Relaxed surfaces of ScCuSi (P-62m)

Miller indices refer to the conventional cell with roughly a = 6.4 Å, c = 3.9 Å. A slab's termination, or an adsorbate's site, needn't be the most stable one. Unless it was free, the lattice is the bulk crystal's, which may come from another functional.

A (11-21) slab (15 Cu, 15 Sc and 15 Si atoms), relaxed in r2SCAN with the first 15 atoms held:
45
Lattice="7.4971 0 0 -0.6501 7.4689 0 0 0 26.0924" pbc="T T F"
Sc 4.269 1.132 11.036
Sc 0.757 4.351 11.036
Si 6.847 2.017 11.207
Si 1.416 6.996 11.207
Cu 3.474 3.79 12.407
Si 5.164 5.633 12.446
Sc 1.553 1.694 12.788
Cu 6.19 0.553 13.086
Cu 0.014 6.214 13.086
Sc 6.335 3.385 13.515
Sc 2.823 6.604 13.515
Si 4.131 1.781 13.686
Si 1.416 4.27 13.686
Si 0.383 0.418 14.925
Cu 5.54 6.043 14.885
Si 1.065 1.162 7.627
Cu 6.338 6.913 7.73
Sc 4.317 4.709 7.909
Cu 3.285 1.651 8.328
Cu 1.36 3.416 8.328
Sc 6.224 2.135 8.541
Sc 1.587 6.386 8.541
Si 6.885 4.741 8.563
Si 4.126 7.27 8.563
Si 3.143 3.428 9.945
Cu 1.407 1.535 10.059
Sc 6.33 6.905 10.321
Cu 5.475 3.991 10.598
Cu 3.502 5.801 10.598
Sc 3.611 3.939 15.264
Cu 2.717 0.987 15.553
Cu 0.748 2.793 15.553
Sc 5.563 1.342 15.982
Sc 0.855 5.658 15.982
Si 6.189 4.031 16.178
Si 3.479 6.515 16.178
Si 2.419 2.639 17.376
Cu 0.699 0.763 17.486
Sc 5.674 6.189 17.828
Cu 4.702 3.111 17.853
Cu 2.691 4.954 17.853
Sc 3.481 0.41 18.46
Sc 0.106 3.503 18.46
Si 6.037 1.279 18.702
Si 0.751 6.125 18.702

A (20-21) slab (30 Cu, 30 Sc and 30 Si atoms), relaxed in r2SCAN:
90
Lattice="6.3812 0 0 0 19.2339 0 0 0 26.2069" pbc="T T F"
Cu 1.421 19.21 7.949
Si 3.212 4.362 8.113
Si 0.009 13.951 8.111
Sc 4.613 6.623 8.403
Sc 1.363 16.25 8.353
Sc 3.637 1.695 8.517
Sc 0.436 11.282 8.506
Si 6.347 1.656 8.606
Si 3.142 11.266 8.652
Cu 5.57 18.601 8.727
Cu 5.456 3.889 8.79
Si 0.079 8.53 8.84
Cu 2.403 9.051 8.786
Cu 2.24 13.501 8.81
Si 3.276 18.129 8.777
Sc 1.457 6.22 8.896
Sc 4.618 15.784 8.883
Cu 1.539 3.268 9.657
Cu 4.716 12.836 9.653
Si 3.212 7.525 10.465
Sc 4.6 9.887 10.464
Si 6.373 17.126 10.46
Sc 1.407 0.273 10.558
Sc 3.639 4.844 10.834
Si 0.029 4.888 10.777
Sc 0.434 14.453 10.829
Si 3.217 14.482 10.801
Cu 5.635 2.452 10.882
Cu 5.642 7.247 10.894
Cu 2.423 12.077 10.899
Cu 2.434 16.85 10.868
Si 3.209 2.183 11.203
Sc 1.361 9.442 11.182
Si 0.008 11.794 11.203
Sc 4.553 19.065 11.169
Cu 1.56 6.448 11.968
Cu 4.74 16.058 11.963
Si 0.003 1.103 12.748
Sc 1.354 3.481 12.748
Si 3.202 10.715 12.739
Sc 4.552 13.09 12.766
Cu 2.429 0.819 13.147
Cu 5.619 5.667 13.06
Si 0.012 8.048 13.12
Sc 3.645 8.051 13.104
Cu 5.612 10.419 13.127
Cu 2.422 15.301 13.08
Sc 0.455 17.669 13.103
Si 3.202 17.672 13.087
Sc 1.361 12.63 13.441
Sc 4.545 3.006 13.458
Si 3.194 5.383 13.459
Si 0.012 15.006 13.467
Cu 4.751 0.038 14.239
Cu 1.549 9.663 14.244
Si 0.019 4.304 15.004
Sc 1.362 6.655 15.038
Si 3.198 13.927 15.003
Sc 4.551 16.279 15.024
Cu 2.444 4.034 15.325
Cu 5.624 8.87 15.339
Cu 5.614 13.643 15.308
Cu 2.451 18.473 15.313
Sc 0.448 1.642 15.373
Si 3.219 1.598 15.43
Si 0.026 11.238 15.406
Sc 3.624 11.267 15.378
Sc 4.598 6.213 15.649
Si 3.182 8.594 15.747
Sc 1.409 15.833 15.743
Si 0.021 18.195 15.742
Cu 4.729 3.218 16.55
Cu 1.525 12.884 16.554
Sc 4.647 0.266 17.311
Sc 1.427 9.937 17.324
Cu 2.265 2.597 17.417
Si 0.085 7.591 17.43
Cu 5.431 12.219 17.397
Cu 5.594 16.669 17.421
Si 3.269 17.19 17.367
Cu 2.379 7.119 17.48
Si 3.156 4.83 17.601
Si 6.333 14.454 17.555
Sc 0.446 4.791 17.69
Sc 3.627 14.438 17.701
Sc 1.423 19.097 17.804
Sc 4.553 9.47 17.854
Si 0.021 2.125 18.094
Si 3.199 11.769 18.096
Cu 4.611 6.51 18.258

A (10-10) slab (9 Cu, 9 Sc and 9 Si atoms), relaxed in r2SCAN with the first 13 atoms held:
27
Lattice="3.9353 0 0 0 6.3812 0 0 0 30.1416" pbc="T T F"
Cu 0 3.963 11.639
Cu 0 1.646 12.976
Si 1.968 3.191 12.976
Sc 1.968 5.941 12.976
Cu 0 3.963 14.314
Si 0 0 14.818
Sc 1.968 1.815 15.358
Sc 1.968 5.006 16.121
Si 0 3.191 16.661
Cu 0 0.772 17.165
Si 1.968 0 18.503
Sc 1.968 2.75 18.503
Cu 0 4.837 18.503
Si 1.968 0.086 7.457
Sc 1.968 2.761 7.462
Cu 0 5.004 7.753
Cu 0 0.817 8.82
Si 0 3.153 9.244
Sc 1.968 5.023 9.808
Sc 1.968 1.816 10.595
Si 0 0.009 11.15
Cu 0 0.782 19.841
Si 0 3.142 20.334
Sc 1.968 5.107 20.889
Sc 1.968 1.827 21.787
Si 0 0.069 22.254
Cu 0 4.111 22.454

A (11-20) slab (12 Cu, 12 Sc and 12 Si atoms), relaxed in r2SCAN with the first 13 atoms held:
36
Lattice="3.9353 0 0 0 11.0526 0 0 0 26.7881" pbc="T T F"
Si 1.968 0 11.413
Si 0 3.684 11.413
Si 0 7.368 11.413
Sc 1.968 5.526 11.853
Sc 1.968 2.382 12.788
Sc 1.968 8.671 12.788
Cu 0 0 12.957
Cu 0 4.189 13.831
Cu 0 6.864 13.831
Si 0 1.842 14.603
Si 1.968 5.526 14.603
Si 0 9.211 14.603
Sc 1.968 0 15.043
Cu 0 4.201 7.804
Cu 0 6.852 7.804
Si 1.968 5.526 8.145
Si 0 1.838 8.209
Si 0 9.215 8.209
Sc 1.968 0 8.596
Sc 1.968 3.125 9.514
Sc 1.968 7.927 9.514
Cu 0 5.526 9.899
Cu 0 1.336 10.652
Cu 0 9.717 10.652
Sc 1.968 3.145 16.026
Sc 1.968 7.907 16.026
Cu 0 5.526 16.219
Cu 0 1.347 16.973
Cu 0 9.705 16.973
Si 1.968 0 17.651
Si 0 3.579 18.022
Si 0 7.473 18.022
Sc 1.968 5.526 18.206
Cu 0 0 19.126
Sc 1.968 2.044 19.259
Sc 1.968 9.009 19.259

A (21-31) slab (18 Cu, 18 Sc and 18 Si atoms), relaxed in r2SCAN with the first 22 atoms held:
54
Lattice="7.4971 0 0 1.4156 10.033 0 0 0 25.7153" pbc="T T F"
Si 6.847 3.179 10.832
Sc 4.269 2.279 10.885
Si 5.164 6.989 11.14
Cu 5.54 9.462 11.17
Si 2.066 0.766 11.447
Cu 3.474 5.193 11.557
Cu 7.511 7.71 11.616
Sc 2.823 8.194 11.935
Sc 1.553 3.257 12.444
Sc 6.335 5.075 12.73
Si 1.416 5.974 12.677
Cu 6.19 2.224 13.014
Si 7.23 9.785 12.985
Si 4.131 3.562 13.292
Cu 5.54 7.989 13.402
Cu 0.664 0.473 13.461
Sc 3.473 0.957 13.78
Sc 3.619 6.052 14.289
Si 3.481 8.77 14.522
Sc 8.4 7.87 14.575
Si 0.383 2.547 14.83
Cu 0.758 5.02 14.859
Si 0.951 1.456 7.605
Cu 1.244 3.764 7.825
Si 6.888 5.237 7.757
Cu 8.355 9.834 8.098
Cu 3.178 2.02 8.242
Sc 6.048 2.727 8.179
Sc 6.397 7.641 8.742
Si 4.756 0.342 8.838
Sc 3.611 9.534 9.019
Si 3.231 4.219 9.137
Cu 3.421 6.636 9.543
Si 1.446 7.987 9.504
Cu 5.483 4.978 9.784
Cu 1.357 2.365 9.878
Sc 0.843 5.393 10.025
Sc 6.964 0.467 10.605
Si 6.212 6.357 15.155
Cu 6.171 0.703 15.259
Cu 2.709 3.258 15.298
Sc 5.534 3.702 15.59
Sc 5.697 8.813 16.153
Sc 1.501 0.624 16.408
Si 4.084 1.505 16.424
Cu 2.745 7.723 16.578
Si 2.416 5.369 16.653
Cu 4.727 5.918 17.018
Cu 0.687 3.587 17.079
Si 8.296 9.096 17.148
Sc 7.59 6.427 17.494
Sc 6.386 1.684 17.841
Sc 3.508 3.458 18.133
Si 6.059 4.309 18.283
